Relaxed point defects in Mg2NaGaTe4 (Pnma)

Each is one defect in a periodic cell, named by the atoms that it adds and removes. Nearby atoms may have rearranged, and its site needn't be the most stable one. Unless it was free, the lattice is the bulk crystal's, which may come from another functional.

One interstitial Ga atom (Ga9Mg16Na8Te32, charge +3), relaxed in r2SCAN+rVV10:
65
Lattice="0 9.3924 -7.3666 0 9.3924 7.3666 15.4636 0 0" pbc="T T T"
Mg 10.22 9.122 -6.395
Te 5.105 9.695 -5.758
Te 12.602 9.765 -5.242
Te 0.923 11.68 -5.198
Te 9.001 7.007 -5.073
Na 5.969 6.924 -4.868
Mg 2.493 9.409 -4.797
Ga 6.171 11.835 -4.785
Na 9.601 11.729 -3.17
Mg 13.238 4.747 -2.585
Ga 9.477 6.944 -2.489
Mg 13.07 9.404 -2.497
Te 14.671 7.13 -2.359
Mg 13.171 14.158 -2.387
Te 6.615 11.662 -2.226
Te 2.549 4.821 -2.059
Te 2.794 14.28 -2.116
Te 2.876 9.182 -2.045
Te 10.468 14.24 -1.679
Te 10.407 9.197 -1.644
Te 14.062 2.345 -1.451
Te 10.65 4.858 -1.531
Mg 5.161 4.455 -1.422
Te 6.938 6.734 -1.413
Te 14.082 11.732 -1.418
Te 6.764 16.338 -1.346
Ga 1.589 7.086 -1.186
Ga 1.653 16.464 -1.178
Mg 5.468 9.32 -1.082
Mg 5.396 13.89 -1.062
Na 1.566 2.204 -0.864
Na 1.616 11.736 -0.824
Na 13.769 7.21 0.608
Ga 7.349 5.489 0.936
Na 13.97 16.549 1.049
Mg 10.052 9.504 1.091
Mg 10.097 14.093 1.1
Ga 13.926 2.407 1.152
Te 8.429 2.967 1.161
Ga 13.829 11.713 1.191
Mg 10.559 4.896 1.275
Te 8.537 11.788 1.325
Te 1.273 7.155 1.421
Te 1.535 16.469 1.432
Te 4.924 4.596 1.56
Te 4.872 13.642 1.65
Te 5.168 9.327 1.673
Te 12.708 13.913 2.047
Te 12.625 9.58 2.121
Te 13.092 4.662 2.165
Te 0.803 11.7 2.214
Te 9.012 7.069 2.265
Mg 2.447 9.475 2.402
Ga 6.191 11.574 2.517
Mg 2.256 14.03 2.533
Mg 1.987 4.784 2.589
Na 4.76 6.997 3.654
Na 9.651 11.838 4.228
Mg 13.075 9.357 4.878
Ga 9.147 6.949 5.001
Te 6.612 11.67 5.099
Te 2.847 9.177 5.197
Te 14.628 7.098 5.314
Te 10.336 9.189 5.613
Mg 5.43 9.435 6.221

One interstitial Ga atom (Ga9Mg16Na8Te32, charge +1), loosely relaxed in r2SCAN+rVV10:
65
Lattice="0 9.3924 -7.3666 0 9.3924 7.3666 15.4636 0 0" pbc="T T T"
Mg 10.227 9.399 -6.167
Te 5.068 9.587 -5.749
Te 12.843 9.591 -5.176
Te 9.154 7.081 -5.085
Mg 2.377 9.381 -4.865
Ga 6.297 11.727 -4.82
Na 6.166 7.006 -4.49
Na 9.523 11.737 -2.954
Mg 13.048 4.81 -2.541
Ga 9.315 7.121 -2.461
Mg 13.116 9.397 -2.389
Mg 13.11 14.07 -2.389
Te 14.637 7.058 -2.203
Te 6.521 11.729 -2.214
Te 2.731 9.242 -2.105
Te 2.741 14.253 -2.107
Te 2.772 4.915 -2.001
Te 10.454 4.979 -1.582
Te 6.855 7.102 -1.477
Te 10.477 9.253 -1.539
Te 10.474 14.217 -1.536
Te 6.85 16.368 -1.49
Te 13.538 2.344 -1.369
Te 14.233 11.735 -1.393
Mg 5.464 4.736 -1.186
Mg 5.358 9.423 -1.179
Mg 5.368 14.041 -1.182
Ga 1.596 7.093 -1.146
Ga 1.591 16.392 -1.143
Na 1.77 11.751 -0.717
Ga 3.592 2.357 -0.07
Na 13.811 7.003 0.788
Na 13.809 16.477 0.786
Ga 13.895 2.351 1.214
Mg 10.221 4.683 1.192
Mg 10.136 9.392 1.235
Ga 13.941 11.741 1.222
Mg 10.13 14.082 1.238
Te 8.694 2.344 1.432
Te 1.354 7.077 1.469
Te 1.35 16.404 1.471
Te 1.094 2.353 1.613
Te 5.072 4.486 1.626
Te 5.037 9.593 1.61
Te 8.679 11.735 1.595
Te 5.048 13.879 1.608
Te 12.795 9.57 2.075
Te 12.793 13.912 2.07
Te 12.834 4.498 2.189
Te 9.166 7.003 2.285
Te 0.949 11.744 2.254
Mg 2.38 4.714 2.505
Ga 6.212 11.733 2.521
Mg 2.447 9.38 2.577
Mg 2.458 14.104 2.569
Na 6.181 7.071 2.852
Na 9.507 11.724 4.603
Mg 13.054 9.268 4.828
Ga 9.317 6.958 4.909
Te 6.454 11.729 5.142
Te 14.636 7.016 5.159
Te 2.742 9.192 5.374
Na 0.965 11.771 5.446
Te 10.461 9.093 5.796
Mg 5.441 9.328 6.168

One interstitial Ga atom (Ga9Mg16Na8Te32, charge +2, atomic moments summing to 0.6 μB), relaxed in r2SCAN+rVV10:
65
Lattice="0 9.3924 -7.3666 0 9.3924 7.3666 15.4636 0 0" pbc="T T T"
Mg 10.233 9.394 -6.165
Te 4.959 9.703 -5.842
Te 12.863 9.583 -5.201
Te 9.157 7.084 -5.092
Mg 2.338 9.298 -4.761
Ga 6.331 11.73 -4.801
Na 6.169 7.091 -4.555
Na 9.545 11.741 -2.947
Mg 13.039 4.812 -2.547
Ga 9.346 7.119 -2.471
Mg 13.144 9.395 -2.409
Mg 13.149 14.077 -2.411
Te 14.671 7.044 -2.233
Te 6.534 11.737 -2.205
Te 2.78 4.842 -1.951
Te 2.77 9.174 -2.042
Te 2.764 14.305 -2.04
Te 10.454 4.96 -1.574
Te 6.867 7.128 -1.526
Te 10.508 9.247 -1.546
Te 10.514 14.23 -1.545
Te 6.869 16.345 -1.525
Te 13.655 2.342 -1.411
Te 14.252 11.734 -1.41
Mg 5.502 4.772 -1.259
Ga 1.588 7.04 -1.098
Mg 5.392 9.437 -1.115
Mg 5.391 14.038 -1.119
Ga 1.584 16.44 -1.097
Na 1.769 11.739 -0.742
Ga 3.398 2.34 0.123
Na 13.756 7.04 0.737
Na 13.749 16.449 0.724
Ga 13.861 2.346 1.165
Mg 10.236 4.693 1.196
Mg 10.123 9.395 1.221
Ga 13.927 11.739 1.203
Mg 10.128 14.085 1.223
Te 8.69 2.348 1.419
Te 4.959 4.367 1.531
Te 1.304 7.085 1.507
Te 1.289 16.387 1.507
Te 8.662 11.742 1.565
Te 5.049 9.58 1.66
Te 5.048 13.899 1.655
Te 1.096 2.342 1.818
Te 12.779 9.581 2.069
Te 12.786 13.902 2.069
Te 12.87 4.505 2.161
Te 0.951 11.734 2.206
Te 9.162 7.002 2.278
Ga 6.219 11.741 2.535
Mg 2.339 4.777 2.608
Mg 2.445 9.389 2.584
Mg 2.442 14.085 2.58
Na 6.168 6.992 2.818
Na 9.496 11.736 4.56
Mg 13.035 9.269 4.818
Ga 9.348 6.965 4.899
Te 14.672 7.042 5.125
Te 6.444 11.739 5.161
Na 1.016 11.742 5.293
Te 2.782 9.247 5.421
Te 10.453 9.124 5.799
Mg 5.505 9.311 6.102

Te in place of one Na atom (Ga8Mg16Na7Te33, charge +1), relaxed in r2SCAN+rVV10:
64
Lattice="0 9.3924 -7.3666 0 9.3924 7.3666 15.4636 0 0" pbc="T T T"
Mg 10.107 9.371 -6.227
Te 4.924 9.546 -5.784
Te 12.701 9.612 -5.253
Te 9.063 7.035 -5.118
Te 0.799 11.785 -5.098
Ga 6.167 11.623 -4.861
Mg 2.31 9.416 -4.831
Na 6.043 7.049 -4.451
Na 9.507 11.691 -2.971
Mg 13.092 4.717 -2.508
Ga 9.311 7.038 -2.503
Mg 13.091 9.396 -2.484
Mg 13.104 14.084 -2.502
Te 14.617 7.058 -2.301
Te 6.503 11.629 -2.259
Te 3.195 14.596 -2.322
Te 2.716 4.917 -2.083
Te 2.741 9.242 -2.075
Te 10.469 4.907 -1.561
Te 10.463 14.257 -1.585
Te 10.466 9.159 -1.53
Te 14.065 2.346 -1.418
Mg 5.406 4.728 -1.367
Te 6.883 7.048 -1.448
Te 14.177 11.742 -1.441
Ga 1.703 16.573 -1.256
Ga 1.56 7.091 -1.195
Mg 5.356 9.374 -1.105
Te 6.955 16.575 -1.12
Mg 5.711 13.985 -1.045
Na 1.776 11.907 -0.895
Na 1.563 2.425 -0.757
Na 13.713 7.071 0.699
Na 13.82 16.468 0.779
Ga 13.81 2.392 1.201
Mg 9.981 4.691 1.198
Mg 9.904 9.355 1.215
Ga 13.863 11.703 1.173
Mg 10.14 14.08 1.195
Te 8.566 2.302 1.408
Te 4.915 4.318 1.433
Te 1.256 7.102 1.413
Te 8.571 11.778 1.426
Te 1.384 16.442 1.351
Te 5.132 9.5 1.65
Te 4.951 13.884 1.626
Te 12.638 4.558 2.099
Te 12.606 9.566 2.079
Te 0.883 11.705 2.114
Te 12.764 13.889 2.084
Mg 2.277 4.734 2.39
Te 8.625 6.932 2.398
Mg 2.479 9.408 2.42
Ga 6.136 11.72 2.488
Mg 2.303 14.075 2.523
Te 5.812 6.142 3.591
Na 9.541 11.752 4.398
Mg 13.192 9.339 4.807
Ga 9.307 7.043 4.98
Te 14.71 6.989 5.111
Te 6.525 11.762 5.095
Te 2.724 9.384 5.23
Te 10.554 9.179 5.738
Mg 5.327 9.514 6.172

Te in place of one Na atom (Ga8Mg16Na7Te33, charge +3), relaxed in r2SCAN+rVV10:
64
Lattice="0 9.3924 -7.3666 0 9.3924 7.3666 15.4636 0 0" pbc="T T T"
Mg 10.011 9.244 -6.078
Te 5.005 9.688 -5.852
Te 12.663 9.565 -5.24
Te 0.821 11.759 -5.153
Te 8.618 7.04 -4.995
Mg 2.366 9.477 -4.887
Ga 6.349 11.634 -4.758
Na 5.407 7.047 -4.248
Na 9.992 11.785 -3.239
Mg 13.139 4.753 -2.501
Mg 13.134 9.333 -2.494
Ga 9.281 7.041 -2.435
Mg 13.019 14.172 -2.352
Te 14.664 7.046 -2.165
Te 6.746 11.721 -2.196
Te 2.828 4.877 -2.117
Te 2.836 9.204 -2.123
Te 2.677 14.238 -2.018
Te 10.462 4.882 -1.673
Te 10.455 9.203 -1.67
Te 10.328 14.29 -1.515
Te 13.943 2.347 -1.371
Te 13.936 11.741 -1.371
Mg 5.33 13.947 -1.293
Mg 5.392 4.565 -1.155
Ga 1.664 7.044 -1.214
Mg 5.397 9.529 -1.155
Te 6.846 7.044 -1.13
Ga 1.59 16.436 -1.105
Na 1.483 2.418 -0.851
Na 1.478 11.664 -0.867
Na 13.816 7.047 0.877
Na 13.929 16.441 0.938
Mg 10.186 4.547 1.04
Mg 10.182 9.536 1.043
Ga 13.812 2.352 1.244
Ga 13.809 11.739 1.244
Te 8.617 2.296 1.332
Te 8.614 11.788 1.334
Mg 10.013 14.229 1.288
Te 1.388 7.045 1.399
Te 5.007 13.8 1.513
Te 1.465 16.434 1.505
Te 4.983 4.383 1.664
Te 4.981 9.71 1.663
Te 6.406 7.048 2.053
Te 12.668 13.923 2.119
Te 12.677 4.508 2.217
Te 9.358 7.041 2.229
Te 12.67 9.586 2.219
Te 0.822 11.72 2.203
Mg 2.368 14 2.481
Mg 2.238 4.733 2.621
Mg 2.233 9.357 2.621
Ga 6.344 11.851 2.608
Na 9.958 11.696 4.135
Ga 9.277 7.043 4.934
Mg 13.018 9.312 5.014
Te 6.586 7.043 5.109
Te 14.609 7.046 5.223
Te 6.734 11.76 5.17
Te 2.675 9.242 5.348
Te 10.327 9.189 5.853
Mg 5.326 9.53 6.075

Te in place of one Na atom (Ga8Mg16Na7Te33, charge -1), loosely relaxed in r2SCAN+rVV10:
64
Lattice="0 9.3924 -7.3666 0 9.3924 7.3666 15.4636 0 0" pbc="T T T"
Mg 10.108 9.515 -6.174
Te 4.996 9.488 -5.918
Te 12.741 9.605 -5.277
Te 0.9 11.672 -5.167
Te 9.155 7.108 -5.11
Mg 2.405 9.328 -4.915
Ga 6.11 11.596 -4.878
Na 6.132 7.028 -4.558
Na 9.222 11.936 -2.729
Mg 13.101 4.706 -2.493
Ga 9.343 7.084 -2.485
Mg 13.061 9.43 -2.5
Mg 13.141 14.118 -2.53
Te 6.243 11.564 -2.259
Te 2.71 4.856 -2.16
Te 14.522 7.072 -2.129
Te 2.771 9.081 -2.148
Te 2.296 14.066 -1.975
Te 10.415 9.303 -1.637
Te 10.544 14.461 -1.628
Te 10.492 4.942 -1.544
Te 6.869 6.979 -1.542
Mg 5.065 13.995 -1.496
Te 14.291 2.421 -1.436
Te 14.135 11.756 -1.436
Mg 5.333 4.711 -1.221
Ga 1.546 6.987 -1.226
Ga 1.491 16.387 -1.159
Te 7.137 16.588 -1.214
Mg 5.341 9.249 -1.093
Na 1.854 2.301 -0.738
Na 1.641 11.444 -0.714
Na 13.692 16.47 0.724
Na 13.814 7.047 0.888
Mg 10.174 14.167 1.123
Ga 13.936 2.335 1.172
Mg 10.167 9.522 1.151
Ga 13.98 11.771 1.191
Mg 10.092 4.808 1.253
Te 1.381 7.027 1.406
Te 5.008 13.968 1.369
Te 4.821 4.275 1.521
Te 8.672 11.861 1.486
Te 1.234 16.405 1.46
Te 8.594 2.435 1.56
Te 5.186 9.486 1.662
Te 12.756 4.474 2.079
Te 12.787 9.643 2.062
Te 12.792 13.913 2.097
Te 9.17 7.218 2.244
Te 0.956 11.682 2.247
Ga 6.13 11.801 2.305
Mg 2.421 14.064 2.407
Mg 2.538 9.322 2.503
Mg 2.283 4.686 2.615
Te 5.891 6.081 3.73
Na 9.27 11.862 4.53
Ga 9.424 7.281 4.838
Mg 13.159 9.53 4.832
Te 6.261 11.795 4.962
Te 14.535 7.127 5.141
Te 2.731 9.09 5.282
Te 10.574 9.425 5.79
Mg 5.41 9.347 5.991

Te in place of one Na atom (Ga8Mg16Na7Te33, charge -3), loosely relaxed in r2SCAN+rVV10:
64
Lattice="0 9.3924 -7.3666 0 9.3924 7.3666 15.4636 0 0" pbc="T T T"
Mg 10.106 9.361 -6.246
Te 5.05 9.315 -5.98
Te 12.694 9.576 -5.222
Mg 2.369 9.42 -5.119
Ga 6.082 11.56 -5.133
Te 0.914 11.791 -5.068
Te 9.163 7.054 -4.975
Na 6.152 7.043 -4.394
Na 9.129 11.752 -2.752
Mg 13.114 4.654 -2.474
Te 6.094 11.911 -2.517
Mg 13.18 13.988 -2.541
Ga 9.387 7.055 -2.374
Mg 13.089 9.442 -2.446
Te 2.695 4.958 -2.331
Te 2.71 9.143 -2.34
Te 14.462 7.054 -1.965
Te 2.485 14.149 -1.93
Te 10.575 14.217 -1.627
Mg 5.313 14.621 -1.65
Mg 5.331 4.698 -1.461
Te 10.486 4.85 -1.501
Te 10.448 9.276 -1.486
Mg 5.35 9.407 -1.477
Te 14.293 2.366 -1.399
Te 6.89 7.044 -1.391
Te 14.298 11.724 -1.401
Ga 1.586 7.055 -1.287
Ga 1.457 16.421 -1.18
Te 7.394 16.433 -0.785
Na 1.898 2.618 -0.583
Na 1.887 11.454 -0.567
Na 13.651 16.452 0.741
Te 4.551 3.842 1.01
Te 4.573 10.248 0.999
Na 13.888 7.045 1.099
Mg 10.101 14.117 1.132
Ga 14.033 2.255 1.239
Ga 14.039 11.844 1.235
Mg 10.139 4.715 1.276
Mg 10.127 9.398 1.304
Te 1.414 7.06 1.353
Te 5.06 14.16 1.385
Te 1.168 16.43 1.431
Te 8.645 2.322 1.486
Te 8.711 11.786 1.744
Te 12.77 4.411 2.083
Te 12.774 9.687 2.072
Te 12.71 13.926 2.121
Ga 6.098 11.917 2.246
Te 9.031 7.044 2.298
Te 0.915 11.69 2.309
Mg 2.382 14.055 2.253
Mg 3.155 5.392 2.788
Mg 3.175 8.704 2.784
Te 5.334 7.034 3.422
Mg 13.202 9.491 4.807
Ga 9.363 7.026 4.897
Te 5.975 11.567 4.861
Na 9.018 11.696 4.924
Te 14.482 7.038 5.137
Te 2.479 9.3 5.438
Mg 5.301 8.834 5.718
Te 10.611 9.204 5.742

Te in place of one Na atom (Ga8Mg16Na7Te33, charge +2, atomic moments summing to 0.6 μB), loosely relaxed in r2SCAN+rVV10:
64
Lattice="0 9.3924 -7.3666 0 9.3924 7.3666 15.4636 0 0" pbc="T T T"
Mg 10.11 9.362 -6.216
Te 4.943 9.554 -5.719
Te 12.706 9.604 -5.261
Te 9.007 7.037 -5.161
Te 0.789 11.779 -5.087
Mg 2.306 9.428 -4.795
Ga 6.209 11.629 -4.828
Na 6.006 6.987 -4.454
Na 9.609 11.688 -3.041
Mg 13.11 4.723 -2.521
Ga 9.317 7.03 -2.544
Mg 13.125 9.379 -2.503
Mg 13.122 14.091 -2.5
Te 3.253 14.725 -2.392
Te 14.667 7.049 -2.331
Te 6.576 11.701 -2.232
Te 2.757 4.935 -2.027
Te 2.773 9.271 -2.031
Te 10.477 4.902 -1.605
Te 10.486 9.147 -1.584
Te 10.472 14.236 -1.587
Te 14.028 2.342 -1.417
Mg 5.454 4.691 -1.386
Te 6.908 7.033 -1.448
Te 14.153 11.737 -1.43
Ga 1.578 7.112 -1.162
Mg 5.42 9.37 -1.173
Te 6.923 16.49 -1.231
Ga 1.697 16.607 -1.221
Na 1.723 11.909 -0.859
Mg 5.585 13.939 -0.948
Na 1.5 2.472 -0.763
Na 13.68 7.055 0.658
Na 13.844 16.461 0.779
Mg 9.998 4.682 1.145
Ga 13.798 2.392 1.198
Mg 9.955 9.388 1.152
Ga 13.828 11.706 1.179
Mg 10.117 14.088 1.193
Te 8.566 2.31 1.381
Te 4.909 4.288 1.404
Te 1.211 7.093 1.436
Te 8.537 11.763 1.384
Te 1.411 16.445 1.381
Te 5.043 9.484 1.641
Te 4.88 13.751 1.695
Te 12.631 4.56 2.105
Te 12.608 9.553 2.086
Te 12.74 13.898 2.078
Te 0.834 11.711 2.157
Mg 2.248 4.721 2.387
Te 8.7 6.979 2.366
Mg 2.362 9.393 2.503
Ga 6.185 11.656 2.577
Mg 2.236 14.07 2.607
Te 5.787 6.394 3.39
Na 9.612 11.734 4.342
Mg 13.18 9.326 4.819
Ga 9.359 7.026 4.971
Te 14.734 6.999 5.104
Te 6.602 11.693 5.162
Te 2.72 9.436 5.292
Te 10.533 9.175 5.75
Mg 5.311 9.507 6.259

Te in place of one Na atom (Ga8Mg16Na7Te33, charge -2, atomic moments summing to 0.6 μB), relaxed in r2SCAN+rVV10:
64
Lattice="0 9.3924 -7.3666 0 9.3924 7.3666 15.4636 0 0" pbc="T T T"
Mg 10.174 9.394 -6.21
Te 5.042 9.385 -5.959
Te 12.756 9.576 -5.211
Te 9.128 7.046 -5.105
Mg 2.347 9.444 -5.109
Ga 6.133 11.61 -5.129
Te 0.935 11.839 -5.061
Na 6.111 7.038 -4.449
Na 9.193 11.771 -2.785
Mg 13.131 4.663 -2.464
Ga 9.347 7.055 -2.482
Te 6.163 11.869 -2.509
Mg 13.142 13.992 -2.53
Mg 13.109 9.429 -2.43
Te 2.708 4.957 -2.318
Te 2.72 9.147 -2.337
Te 14.481 7.051 -1.91
Te 2.417 14.134 -1.904
Te 10.472 4.88 -1.582
Te 10.437 9.245 -1.569
Te 10.527 14.242 -1.603
Mg 5.339 4.71 -1.468
Te 6.889 7.043 -1.461
Mg 5.356 9.393 -1.493
Mg 5.209 14.388 -1.537
Te 14.271 2.355 -1.396
Te 14.29 11.73 -1.401
Ga 1.601 7.058 -1.288
Ga 1.415 16.417 -1.133
Te 7.199 16.428 -1.022
Na 1.893 2.659 -0.557
Na 1.905 11.406 -0.523
Na 13.647 16.467 0.717
Te 4.657 3.968 1.07
Te 4.681 10.122 1.052
Ga 14.047 2.28 1.242
Mg 10.143 4.731 1.21
Na 13.921 7.04 1.153
Mg 10.129 9.378 1.234
Ga 14.061 11.814 1.235
Mg 10.174 14.076 1.175
Te 1.463 7.066 1.366
Te 5.037 14.098 1.394
Te 8.677 2.334 1.478
Te 1.163 16.43 1.472
Te 8.73 11.767 1.71
Te 12.753 4.412 2.086
Te 12.759 9.681 2.063
Te 12.782 13.927 2.123
Ga 6.138 11.878 2.237
Te 9.027 7.042 2.259
Te 0.937 11.642 2.33
Mg 2.353 14.033 2.276
Mg 3.073 5.323 2.836
Mg 3.115 8.769 2.839
Te 5.333 7.028 3.552
Ga 9.382 7.032 4.84
Mg 13.158 9.487 4.807
Te 6.038 11.61 4.855
Na 9.073 11.703 4.857
Te 14.471 7.04 5.122
Te 2.426 9.305 5.47
Mg 5.21 9.066 5.849
Te 10.558 9.196 5.757

Te in place of one Mg atom (Ga8Mg15Na8Te33, charge +2), relaxed in r2SCAN+rVV10:
64
Lattice="0 9.3924 -7.3666 0 9.3924 7.3666 15.4636 0 0" pbc="T T T"
Mg 10.093 9.405 -6.215
Te 4.963 9.641 -5.793
Te 12.743 9.582 -5.289
Te 9.067 7.074 -5.095
Te 0.736 11.59 -5.046
Mg 2.393 9.271 -4.838
Ga 6.232 11.657 -4.773
Na 6.069 7.056 -4.509
Na 9.555 11.752 -3.013
Mg 13.125 4.714 -2.578
Ga 9.343 7.033 -2.484
Mg 13.094 9.428 -2.506
Mg 13.11 14.063 -2.467
Te 14.627 7.078 -2.328
Te 6.561 11.678 -2.196
Te 2.805 9.17 -2.1
Te 2.695 4.827 -2.009
Te 2.878 14.194 -1.865
Te 10.527 4.899 -1.581
Te 10.469 9.205 -1.591
Te 10.482 14.302 -1.598
Te 14.178 2.373 -1.458
Te 6.882 6.998 -1.453
Te 14.205 11.735 -1.423
Te 6.97 16.497 -1.384
Ga 1.567 7.048 -1.257
Mg 5.346 4.707 -1.245
Ga 1.547 16.444 -1.151
Mg 5.423 9.344 -1.146
Mg 5.665 14.083 -1.142
Na 1.671 2.221 -0.771
Na 1.7 11.583 -0.624
Na 13.421 7.034 0.542
Na 13.649 16.427 0.63
Ga 13.715 2.394 1.101
Mg 10.071 4.732 1.171
Mg 10.048 9.446 1.166
Ga 13.85 11.727 1.185
Mg 10.061 14.112 1.165
Te 8.547 2.38 1.348
Te 1.079 7.163 1.345
Te 8.52 11.785 1.402
Te 1.205 16.39 1.449
Te 4.878 13.916 1.548
Te 4.913 9.622 1.579
Te 5.18 4.582 1.691
Te 12.699 13.894 2.05
Te 12.694 4.529 2.124
Te 12.688 9.578 2.073
Te 9.054 7.077 2.257
Te 0.784 11.718 2.333
Mg 2.311 9.405 2.547
Ga 6.096 11.776 2.46
Te 2.386 4.648 2.595
Mg 2.281 14.058 2.573
Na 6.116 7.268 3.022
Na 9.444 11.779 4.403
Mg 13.157 9.392 4.819
Ga 9.385 7.092 4.866
Te 14.673 7.009 5.027
Te 6.418 11.778 5.074
Te 2.813 9.108 5.279
Te 10.539 9.246 5.764
Mg 5.435 9.434 6.192

Te in place of one Mg atom (Ga8Mg15Na8Te33, charge +1, atomic moments summing to 0.6 μB), relaxed in r2SCAN+rVV10:
64
Lattice="0 9.3924 -7.3666 0 9.3924 7.3666 15.4636 0 0" pbc="T T T"
Mg 10.039 9.342 -6.253
Te 4.919 9.757 -5.792
Te 12.645 9.516 -5.306
Te 8.983 7.038 -5.12
Te 0.622 11.513 -5.096
Mg 2.331 9.3 -4.851
Ga 6.251 11.794 -4.847
Na 5.983 7.184 -4.462
Na 9.55 11.748 -3.012
Mg 13.126 4.724 -2.577
Ga 9.33 7.065 -2.514
Mg 13.116 9.409 -2.538
Mg 13.117 14.061 -2.516
Te 14.653 7.07 -2.336
Te 6.538 11.751 -2.242
Te 2.828 9.144 -2.131
Te 2.704 4.836 -2.006
Te 2.818 14.202 -1.785
Te 10.517 4.93 -1.607
Te 10.489 9.215 -1.605
Te 10.489 14.3 -1.608
Te 14.128 2.357 -1.471
Te 6.89 7.062 -1.458
Te 14.209 11.736 -1.443
Te 6.936 16.494 -1.392
Mg 5.36 4.745 -1.238
Ga 1.581 7.055 -1.182
Mg 5.433 9.421 -1.167
Ga 1.54 16.467 -1.161
Mg 5.593 14.091 -1.092
Na 1.643 2.25 -0.753
Na 1.714 11.531 -0.639
Na 13.59 7.02 0.604
Na 13.693 16.405 0.652
Ga 13.679 2.314 1.104
Mg 10.061 4.73 1.142
Mg 10.063 9.419 1.156
Ga 13.866 11.73 1.168
Mg 10.054 14.099 1.155
Te 8.612 2.345 1.37
Te 1.161 7.06 1.393
Te 8.549 11.759 1.441
Te 1.237 16.375 1.444
Te 5.322 4.725 1.65
Te 4.886 9.704 1.556
Te 4.96 13.974 1.635
Te 12.702 9.57 2.048
Te 12.691 13.885 2.045
Te 12.674 4.493 2.088
Te 9.013 7.068 2.234
Te 0.8 11.729 2.314
Mg 2.273 9.358 2.512
Ga 6.123 11.8 2.501
Mg 2.33 14.055 2.579
Te 2.628 4.245 2.771
Na 6.066 7.357 3.037
Na 9.437 11.784 4.447
Ga 9.349 7.065 4.841
Mg 13.135 9.385 4.798
Te 14.648 7.018 5.045
Te 6.427 11.781 5.113
Te 2.801 9.131 5.259
Te 10.511 9.217 5.727
Mg 5.413 9.442 6.223

Te in place of one Ga atom (Ga7Mg16Na8Te33, charge +3), loosely relaxed in r2SCAN+rVV10:
64
Lattice="0 9.3924 -7.3666 0 9.3924 7.3666 15.4636 0 0" pbc="T T T"
Mg 10.05 9.143 -6.242
Te 4.835 9.611 -6.009
Te 12.61 9.592 -5.243
Te 8.736 6.988 -5.134
Te 0.688 11.737 -5.039
Mg 2.217 9.451 -4.777
Te 6.147 11.739 -4.811
Na 5.697 7.204 -4.232
Na 10.401 11.742 -3.471
Ga 9.254 7.009 -2.552
Mg 13.131 4.775 -2.462
Mg 13.12 9.338 -2.471
Mg 13.118 14.141 -2.476
Te 14.697 7.069 -2.18
Te 2.91 9.237 -2.082
Te 2.91 14.237 -2.079
Te 2.761 4.834 -2.039
Te 10.426 9.188 -1.725
Te 10.428 14.291 -1.726
Te 10.462 4.894 -1.61
Mg 5.495 4.611 -1.493
Te 7.072 11.744 -1.508
Te 14.076 2.348 -1.441
Te 6.878 7.02 -1.367
Te 14.04 11.74 -1.408
Te 6.88 16.467 -1.372
Ga 1.7 7.067 -1.195
Ga 1.697 16.406 -1.191
Mg 5.468 9.394 -0.93
Mg 5.471 14.095 -0.93
Na 1.59 11.737 -0.792
Na 1.595 2.348 -0.68
Na 13.882 7.084 0.92
Na 13.863 16.401 0.91
Mg 9.998 9.246 0.994
Mg 9.997 14.235 0.993
Mg 10.05 4.939 1.12
Te 8.344 11.742 1.067
Te 8.594 2.345 1.226
Ga 13.752 2.349 1.153
Ga 13.734 11.743 1.194
Te 4.833 4.476 1.362
Te 1.479 7.035 1.426
Te 1.461 16.445 1.428
Te 4.91 9.55 1.773
Te 4.912 13.941 1.774
Te 12.611 4.5 2.119
Te 12.512 9.621 2.148
Te 12.512 13.863 2.146
Te 8.741 7.096 2.23
Te 0.704 11.739 2.251
Ga 6.045 11.745 2.545
Mg 2.217 4.632 2.593
Mg 2.242 9.451 2.584
Mg 2.243 14.029 2.578
Na 5.698 6.891 3.128
Na 10.366 11.737 4.073
Ga 9.256 7.078 4.812
Mg 13.134 9.313 4.905
Te 6.903 11.742 5.013
Te 14.699 7.016 5.177
Te 2.759 9.247 5.333
Te 10.464 9.189 5.759
Mg 5.493 9.48 5.87

Te in place of one Ga atom (Ga7Mg16Na8Te33, charge +1), relaxed in r2SCAN+rVV10:
64
Lattice="0 9.3924 -7.3666 0 9.3924 7.3666 15.4636 0 0" pbc="T T T"
Mg 10.215 9.262 -6.232
Te 4.812 9.395 -5.872
Te 12.786 9.572 -5.269
Te 9.005 7.034 -5.128
Te 0.839 11.737 -5.136
Te 6.175 11.74 -4.877
Mg 2.207 9.354 -4.787
Na 6.029 7.013 -4.396
Na 9.619 11.741 -2.996
Mg 13.123 4.707 -2.534
Ga 9.326 7.042 -2.517
Mg 13.123 9.383 -2.493
Mg 13.123 14.098 -2.494
Te 14.633 7.048 -2.261
Te 2.713 4.886 -2.073
Te 2.77 9.212 -2.062
Te 2.767 14.266 -2.057
Te 6.647 11.739 -1.935
Te 10.49 4.892 -1.627
Te 10.483 9.188 -1.61
Te 10.484 14.293 -1.609
Te 14.135 2.349 -1.448
Te 6.897 7.041 -1.429
Te 14.141 11.74 -1.431
Te 6.896 16.438 -1.432
Mg 5.365 4.719 -1.288
Ga 1.583 7.053 -1.173
Ga 1.581 16.424 -1.171
Mg 5.381 9.364 -1.097
Mg 5.382 14.116 -1.097
Na 1.657 2.347 -0.757
Na 1.661 11.739 -0.746
Na 13.752 7.078 0.718
Na 13.754 16.413 0.727
Mg 10.218 4.828 1.139
Ga 13.875 2.35 1.159
Mg 10.077 9.394 1.152
Ga 13.861 11.74 1.181
Mg 10.076 14.087 1.153
Te 8.889 2.349 1.36
Te 1.273 7.077 1.436
Te 8.553 11.74 1.399
Te 1.274 16.399 1.439
Te 4.807 4.691 1.498
Te 4.961 9.583 1.65
Te 4.958 13.898 1.649
Te 12.793 4.526 2.094
Te 12.694 9.589 2.079
Te 12.696 13.894 2.074
Te 9.004 7.055 2.237
Te 0.822 11.738 2.252
Mg 2.32 9.408 2.531
Ga 6.14 11.741 2.512
Mg 2.321 14.068 2.531
Mg 2.204 4.73 2.583
Na 6.028 7.071 2.97
Na 9.46 11.741 4.419
Ga 9.325 7.046 4.848
Mg 13.123 9.384 4.835
Te 14.631 7.043 5.109
Te 6.46 11.739 5.131
Te 2.713 9.198 5.294
Te 10.487 9.196 5.735
Mg 5.364 9.367 6.074
